Relaxed structures: Fm-3m Ba2MgWO6(110) on I-42d AgAlSe2(110)

2 cells of Ba2MgWO6(110) on 2 of AgAlSe2(110), with [001] along [1-10]; the film is strained by +4.7% and −4.8% in the plane and +0.0% along its normal. The learned potential PET-MAD placed the film on the substrate, for up to three pairs of terminations. DFT then relaxed up to 6 Å on each side of the interface, with the rest of the substrate held and the rest of the film rigid, and the same atoms of each slab alone.

The interface (18 Ag, 18 Al, 28 Ba, 14 Mg, 84 O, 36 Se and 14 W atoms), relaxed in r2SCAN+rVV10:
212
Lattice="5.186 6.6733 0 -8.5871 6.6733 0 0 0 53.76" pbc="T T F"
Se 0.319 2.667 7.421
Se -1.382 9.34 7.421
Se -4.285 5.794 8.093
Se 2.602 5.794 8.093
Ag -0.283 0.434 8.531
Ag -1.983 7.108 8.531
Al 2.09 3.532 8.57
Al 0.389 10.205 8.57
Ag -0.524 3.204 9.832
Ag -2.224 9.877 9.832
Se -4.905 9.13 9.958
Se 1.981 9.13 9.958
Al -5.165 6.742 10.078
Al 1.721 6.742 10.078
Se -7.397 5.883 10.303
Se -0.511 5.883 10.303
Se -3.995 5.981 12.048
Se 2.891 5.981 12.048
Ag -4.302 3.347 12.206
Ag 2.584 3.347 12.206
Al -1.714 6.665 12.208
Al 5.172 6.665 12.208
Se 0.114 2.384 12.322
Se -1.586 9.058 12.322
Se -0.722 5.718 14.156
Se -2.422 12.391 14.156
Al -0.85 3.337 14.31
Ag -5.144 6.673 14.31
Ag 1.743 6.673 14.31
Al -2.551 10.01 14.31
Se -3.126 2.624 14.464
Se -4.826 9.297 14.464
Se 0.318 2.624 16.269
Se -1.383 9.297 16.269
Ag 0 0 16.423
Al -4.293 3.337 16.423
Al 2.593 3.337 16.423
Ag -1.7 6.673 16.423
Se -4.165 5.718 16.577
Se 2.722 5.718 16.577
Se -5.015 9.054 18.381
Se 1.871 9.054 18.381
Ag -0.85 3.337 18.535
Al -5.144 6.673 18.535
Al 1.743 6.673 18.535
Ag -2.551 10.01 18.535
Se -7.419 5.961 18.689
Se -0.533 5.961 18.689
Se 2.945 5.917 20.488
Ag 0.671 10.175 20.453
Se -4.067 6.084 20.622
Al -8.566 6.688 20.635
Al -1.747 6.665 20.621
Se 0.173 2.392 20.791
Se -1.696 9.035 20.801
Ag -5.861 9.91 20.767
Se -2.119 12.24 22.37
Se -3.156 2.537 22.58
Se -0.696 5.754 22.584
Al -0.884 3.371 22.706
Al -2.823 9.951 22.734
Ag 1.869 6.475 22.87
Se -5.081 9.492 23.241
Ag -5.033 6.874 23.362
Al 0.434 10.161 23.957
Ag -8.277 7.05 24.149
Ag -2.23 6.527 24.552
Se -1.566 9.206 24.602
Se 0.137 2.85 24.78
Se 3.2 6.35 25.107
Al 2.23 4.14 25.316
Se -4.297 5.144 25.491
O -5.478 9.904 26.578
O 1.172 4.812 26.694
O -1.047 6.552 26.676
O -3.266 8.195 26.78
Ba -3.031 10.598 27.662
Ba -1.227 4.156 27.765
Ba 1.245 7.277 27.802
Ba -5.468 7.431 27.855
W -2.108 7.386 27.921
O -0.852 9.008 27.946
Mg -0.347 0.807 28.131
O 0.928 2.408 28.071
Mg -4.775 3.977 28.067
W 2.164 4.009 28.113
O -3.262 5.852 28.15
O 3.366 5.479 28.174
O -1.577 1.56 29.339
O -3.584 3.166 29.335
O -5.84 4.92 29.338
O -7.889 6.474 29.347
O -5.343 9.755 29.33
O 1.064 4.792 29.39
O -0.971 6.609 29.351
O -3.076 8.251 29.408
W -2.578 2.386 30.766
Ba 0.885 2.362 30.85
O -1.372 3.897 30.776
W -6.847 5.687 30.768
Mg 0.022 5.731 30.811
Ba 3.484 5.716 30.839
Ba -3.36 5.774 30.776
O -5.669 7.225 30.78
O 1.446 7.504 30.8
Ba -0.852 8.993 30.75
Mg -4.205 9.062 30.806
O -2.873 10.851 30.806
O -1.495 1.556 32.122
O -3.62 3.196 32.126
O -5.796 4.879 32.126
O -7.911 6.534 32.128
O 1.136 4.858 32.278
O -1.069 6.56 32.274
O -3.157 8.194 32.278
O -5.363 9.897 32.274
O 3.379 5.588 33.65
O -0.914 8.925 33.65
Mg -0.413 0.702 33.651
O 0.986 2.494 33.651
Mg -4.706 4.038 33.651
Ba -1.272 4.028 33.652
W 2.181 4.04 33.651
O -3.307 5.83 33.651
Ba -5.565 7.364 33.652
W -2.112 7.377 33.651
Ba 1.341 7.391 33.652
Ba -2.952 10.728 33.652
O 1.144 4.857 35.03
O -1.07 6.558 35.025
O -3.15 8.193 35.03
O -5.364 9.895 35.025
O -1.515 1.555 35.128
O -3.603 3.189 35.132
O -5.809 4.892 35.128
O -7.897 6.526 35.132
W -2.559 2.372 36.505
Ba 0.895 2.386 36.506
O -1.361 3.92 36.503
W -6.852 5.709 36.505
Ba -3.398 5.723 36.506
Mg 0.033 5.707 36.505
Ba 3.468 5.696 36.506
O -5.654 7.256 36.503
O 1.432 7.499 36.505
Mg -4.26 9.043 36.505
Ba -0.825 9.033 36.506
O -2.861 10.835 36.505
O -1.516 1.553 37.879
O -3.596 3.188 37.884
O -5.81 4.89 37.879
O -7.889 6.525 37.884
O 1.136 4.858 37.986
O -1.069 6.56 37.982
O -3.157 8.194 37.986
O -5.363 9.897 37.982
Mg -0.413 0.702 39.359
O 0.986 2.494 39.359
Mg -4.706 4.038 39.359
Ba -1.272 4.028 39.359
W 2.181 4.04 39.359
O 3.379 5.588 39.358
O -3.307 5.83 39.359
Ba -5.565 7.364 39.359
W -2.112 7.377 39.359
Ba 1.341 7.391 39.36
O -0.914 8.925 39.358
Ba -2.952 10.728 39.36
O 1.144 4.857 40.738
O -1.07 6.558 40.733
O -3.15 8.193 40.738
O -5.364 9.895 40.733
O -1.515 1.555 40.836
O -3.603 3.189 40.84
O -5.809 4.892 40.836
O -7.897 6.526 40.84
W -2.558 2.373 42.185
Ba 0.945 2.447 42.246
O -1.361 3.908 42.202
Ba 3.418 5.634 42.246
W -6.852 5.71 42.185
Mg 0.033 5.707 42.223
Ba -3.349 5.784 42.246
O -5.654 7.245 42.202
O 1.432 7.512 42.202
Mg -4.261 9.044 42.223
Ba -0.875 8.971 42.246
O -2.862 10.849 42.202
O -1.548 1.586 43.615
O -3.56 3.154 43.624
O -5.842 4.923 43.615
O -7.853 6.491 43.624
O 1.138 4.851 43.68
O -1.072 6.567 43.674
O -3.156 8.188 43.68
O -5.366 9.904 43.674
Mg -0.421 0.691 44.815
Mg -4.714 4.028 44.815
O 0.915 2.413 45.096
Ba -1.144 4.191 45.062
O -3.379 5.75 45.096
O 3.45 5.675 45.095
Ba 1.213 7.225 45.063
Ba -5.438 7.527 45.062
O -0.844 9.012 45.095
Ba -3.081 10.561 45.063
W 2.177 4.036 45.217
W -2.117 7.373 45.217
O 1.093 4.887 46.344
O -1.017 6.529 46.336
O -3.201 8.224 46.344
O -5.311 9.866 46.336

The strained slab of Fm-3m Ba2MgWO6(110) alone (28 Ba, 14 Mg, 84 O and 14 W atoms), relaxed in r2SCAN+rVV10:
140
Lattice="5.186 6.6733 0 -8.5871 6.6733 0 0 0 33.6" pbc="T T F"
O 1.093 4.889 6.962
O -1.028 6.56 6.962
O -3.19 8.24 6.961
O -5.331 9.884 6.962
W 2.305 4.219 8.077
W -2.24 7.231 8.076
O 0.829 2.319 8.198
Ba -1.067 4.112 8.235
O -3.409 5.728 8.155
O 3.474 5.723 8.155
Ba 1.132 7.338 8.236
Ba -5.552 7.598 8.235
O -0.765 9.13 8.198
Ba -2.969 10.526 8.236
Mg -0.388 0.753 8.488
Mg -4.733 4.024 8.488
O 1.158 4.872 9.608
O -1.093 6.579 9.608
O -3.156 8.182 9.608
O -5.367 9.942 9.608
O -1.59 1.556 9.687
O -3.533 3.221 9.689
O -5.81 4.989 9.686
O -7.902 6.462 9.689
Ba 0.948 2.473 11.037
Ba -0.884 8.977 11.036
W -2.561 2.388 11.111
O -1.346 3.916 11.094
W -6.854 5.725 11.111
Mg 0.031 5.724 11.07
Ba 3.433 5.671 11.084
Ba -3.369 5.779 11.083
O -5.674 7.278 11.094
O 1.411 7.534 11.096
Mg -4.262 9.061 11.07
O -2.849 10.844 11.096
O -1.503 1.562 12.444
O -3.617 3.213 12.447
O -5.792 4.904 12.444
O -7.915 6.544 12.447
O 1.133 4.873 12.57
O -1.072 6.576 12.567
O -3.16 8.21 12.57
O -5.366 9.913 12.567
Mg -0.416 0.718 13.944
O 0.983 2.51 13.943
Ba -1.275 4.043 13.944
Mg -4.71 4.054 13.944
W 2.178 4.056 13.944
O 3.376 5.604 13.942
O -3.311 5.846 13.943
Ba -5.568 7.38 13.944
W -2.115 7.393 13.944
Ba 1.338 7.407 13.945
O -0.918 8.94 13.942
Ba -2.955 10.743 13.945
O 1.141 4.872 15.323
O -1.073 6.574 15.318
O -3.153 8.209 15.323
O -5.367 9.91 15.318
O -1.519 1.571 15.421
O -3.607 3.205 15.425
O -5.812 4.908 15.421
O -7.9 6.542 15.425
W -2.562 2.388 16.797
Ba 0.892 2.402 16.799
O -1.364 3.935 16.796
W -6.855 5.724 16.797
Ba -3.402 5.738 16.799
Mg 0.03 5.723 16.798
Ba 3.465 5.712 16.798
O -5.657 7.272 16.796
O 1.429 7.514 16.797
Ba -0.829 9.048 16.798
Mg -4.263 9.059 16.798
O -2.864 10.851 16.797
O -1.52 1.569 18.172
O -3.599 3.204 18.177
O -5.813 4.905 18.172
O -7.893 6.541 18.177
O 1.133 4.873 18.278
O -1.072 6.576 18.275
O -3.16 8.21 18.278
O -5.366 9.913 18.275
Mg -0.416 0.718 19.652
O 0.983 2.51 19.651
Ba -1.275 4.043 19.652
Mg -4.71 4.054 19.652
W 2.178 4.056 19.651
O 3.376 5.604 19.65
O -3.311 5.846 19.651
Ba -5.568 7.38 19.652
W -2.115 7.393 19.651
Ba 1.338 7.407 19.653
O -0.918 8.94 19.65
Ba -2.955 10.743 19.653
O 1.141 4.872 21.03
O -1.073 6.574 21.026
O -3.153 8.209 21.03
O -5.367 9.91 21.026
O -1.519 1.571 21.129
O -3.607 3.205 21.132
O -5.812 4.908 21.129
O -7.9 6.542 21.132
W -2.561 2.389 22.478
Ba 0.941 2.463 22.538
O -1.364 3.924 22.495
Ba 3.415 5.65 22.538
W -6.855 5.726 22.478
Mg 0.03 5.723 22.515
Ba -3.352 5.799 22.538
O -5.657 7.26 22.495
O 1.429 7.528 22.495
Ba -0.878 8.986 22.538
Mg -4.264 9.059 22.515
O -2.865 10.865 22.495
O -1.551 1.602 23.908
O -3.563 3.17 23.917
O -5.845 4.939 23.908
O -7.856 6.507 23.917
O 1.135 4.867 23.973
O -1.075 6.583 23.967
O -3.159 8.204 23.973
O -5.369 9.92 23.967
Mg -0.424 0.707 25.107
Mg -4.718 4.044 25.107
O 0.912 2.429 25.389
Ba -1.147 4.206 25.355
O 3.446 5.691 25.387
O -3.382 5.766 25.389
Ba 1.21 7.24 25.355
Ba -5.441 7.543 25.355
O -0.847 9.028 25.387
Ba -3.084 10.577 25.355
W 2.174 4.052 25.509
W -2.12 7.389 25.509
O 1.09 4.903 26.637
O -1.02 6.545 26.628
O -3.204 8.24 26.637
O -5.314 9.882 26.628
